Relaxed surfaces of Ga3ScO6 (P-1)

Miller indices refer to the conventional cell with roughly a = 6.4 Å, b = 6.2 Å, c = 5.9 Å, alpha = 90.0°, beta = 102.7°, gamma = 76.1°. A slab's termination, or an adsorbate's site, needn't be the most stable one. Unless it was free, the lattice is the bulk crystal's, which may come from another functional.

A (100) slab with H added as an adsorbate (12 Ga, 1 H, 24 O and 4 Sc atoms, net moment 0.2 μB), relaxed in r2SCAN with the first 26 atoms held:
41
Lattice="5.8726 0 0 -0.0144 6.2116 0 0 0 25.3223" pbc="T T F"
O 3.131 0.085 6.32
O 5.714 0.085 6.345
O 3.119 3.018 6.318
O 5.705 3.019 6.334
Sc 4.406 4.655 6.506
Ga 4.415 1.554 6.648
Ga 1.492 0.029 7.179
Ga 1.479 3.077 7.176
O 1.503 1.555 8.226
O 1.482 4.658 8.208
O 4.364 4.648 8.495
O 4.403 1.554 8.569
Ga 4.403 6.174 9.517
Ga 4.397 3.135 9.552
Sc 1.38 1.559 10.243
Ga 1.417 4.649 10.222
O 0.162 3.189 10.338
O 0.139 6.123 10.392
O 2.793 6.141 10.429
O 2.816 3.17 10.497
O 1.6 4.592 12.326
O 1.624 1.622 12.394
O 4.277 1.64 12.43
O 4.254 4.574 12.484
Ga 2.999 3.114 12.601
Sc 3.036 6.203 12.579
Ga 0.014 1.598 13.306
Ga 0.023 4.649 13.274
O 0.018 0.01 14.303
O 0.057 3.133 14.366
O 2.908 3.078 14.569
O 2.902 6.169 14.648
Ga 2.868 1.525 15.648
Ga 3.104 4.609 15.596
Ga 5.757 0.109 16.241
Sc 5.861 3.055 16.352
O 4.499 1.557 16.526
O 1.28 1.446 16.583
O 4.68 4.73 16.559
O 1.592 4.498 16.769
H 1.788 4.856 17.647

A (100) slab (12 Ga, 24 O and 4 Sc atoms), relaxed in HSE06+D4 with the first 26 atoms held:
40
Lattice="5.8726 0 0 -0.0144 6.2116 0 0 0 25.3223" pbc="T T F"
O 3.131 0.085 6.32
O 5.714 0.085 6.345
O 3.119 3.018 6.318
O 5.705 3.019 6.334
Sc 4.406 4.655 6.506
Ga 4.415 1.554 6.648
Ga 1.492 0.029 7.179
Ga 1.479 3.077 7.176
O 1.503 1.555 8.226
O 1.482 4.658 8.208
O 4.364 4.648 8.495
O 4.403 1.554 8.569
Ga 4.403 6.174 9.517
Ga 4.397 3.135 9.552
Sc 1.38 1.559 10.243
Ga 1.417 4.649 10.222
O 0.162 3.189 10.338
O 0.139 6.123 10.392
O 2.793 6.141 10.429
O 2.816 3.17 10.497
O 1.6 4.592 12.326
O 1.624 1.622 12.394
O 4.277 1.64 12.43
O 4.254 4.574 12.484
Ga 2.999 3.114 12.601
Sc 3.036 6.203 12.579
Ga 0.012 1.589 13.287
Ga 0.018 4.626 13.251
O 0.014 6.208 14.222
O 0.053 3.115 14.299
O 2.933 3.105 14.596
O 2.913 6.209 14.579
Ga 2.939 1.524 15.613
Ga 2.939 4.684 15.616
Ga 0.003 6.209 16.133
Sc 0.012 3.108 16.275
O 4.594 1.47 16.433
O 4.588 4.74 16.445
O 1.297 1.469 16.459
O 1.295 4.742 16.462

A (100) slab with H added as an adsorbate (12 Ga, 1 H, 24 O and 4 Sc atoms), relaxed in HSE06+D4 with the first 26 atoms held:
41
Lattice="5.8726 0 0 -0.0144 6.2116 0 0 0 25.3223" pbc="T T F"
O 3.131 0.085 6.32
O 5.714 0.085 6.345
O 3.119 3.018 6.318
O 5.705 3.019 6.334
Sc 4.406 4.655 6.506
Ga 4.415 1.554 6.648
Ga 1.492 0.029 7.179
Ga 1.479 3.077 7.176
O 1.503 1.555 8.226
O 1.482 4.658 8.208
O 4.364 4.648 8.495
O 4.403 1.554 8.569
Ga 4.403 6.174 9.517
Ga 4.397 3.135 9.552
Sc 1.38 1.559 10.243
Ga 1.417 4.649 10.222
O 0.162 3.189 10.338
O 0.139 6.123 10.392
O 2.793 6.141 10.429
O 2.816 3.17 10.497
O 1.6 4.592 12.326
O 1.624 1.622 12.394
O 4.277 1.64 12.43
O 4.254 4.574 12.484
Ga 2.999 3.114 12.601
Sc 3.036 6.203 12.579
Ga 0.013 1.601 13.292
Ga 0.022 4.647 13.259
O 0.019 0.011 14.27
O 0.057 3.133 14.341
O 2.905 3.078 14.548
O 2.901 6.169 14.626
Ga 2.864 1.526 15.617
Ga 3.101 4.608 15.565
Ga 5.75 0.112 16.2
Sc 5.858 3.053 16.318
O 1.268 1.451 16.531
O 4.498 1.557 16.48
O 4.685 4.729 16.506
O 1.589 4.492 16.73
H 1.795 4.802 17.62

A (100) slab with H added as an adsorbate (12 Ga, 1 H, 24 O and 4 Sc atoms, net moment 1 μB), relaxed in HSE06+D4 with the first 26 atoms held:
41
Lattice="5.8726 0 0 -0.0144 6.2116 0 0 0 25.3223" pbc="T T F"
O 3.131 0.085 6.32
O 5.714 0.085 6.345
O 3.119 3.018 6.318
O 5.705 3.019 6.334
Sc 4.406 4.655 6.506
Ga 4.415 1.554 6.648
Ga 1.492 0.029 7.179
Ga 1.479 3.077 7.176
O 1.503 1.555 8.226
O 1.482 4.658 8.208
O 4.364 4.648 8.495
O 4.403 1.554 8.569
Ga 4.403 6.174 9.517
Ga 4.397 3.135 9.552
Sc 1.38 1.559 10.243
Ga 1.417 4.649 10.222
O 0.162 3.189 10.338
O 0.139 6.123 10.392
O 2.793 6.141 10.429
O 2.816 3.17 10.497
O 1.6 4.592 12.326
O 1.624 1.622 12.394
O 4.277 1.64 12.43
O 4.254 4.574 12.484
Ga 2.999 3.114 12.601
Sc 3.036 6.203 12.579
Ga 0.013 1.596 13.307
Ga 0.021 4.666 13.274
O 5.869 0.019 14.286
O 0.07 3.14 14.317
O 2.922 3.071 14.526
O 2.873 6.152 14.614
Ga 3.086 4.594 15.548
Ga 2.881 1.521 15.583
Ga 5.741 0.128 16.296
Sc 0.009 3.07 16.298
O 4.496 1.581 16.443
O 4.664 4.686 16.438
O 1.303 1.523 16.464
O 1.713 4.289 16.784
H 1.588 5.021 17.408
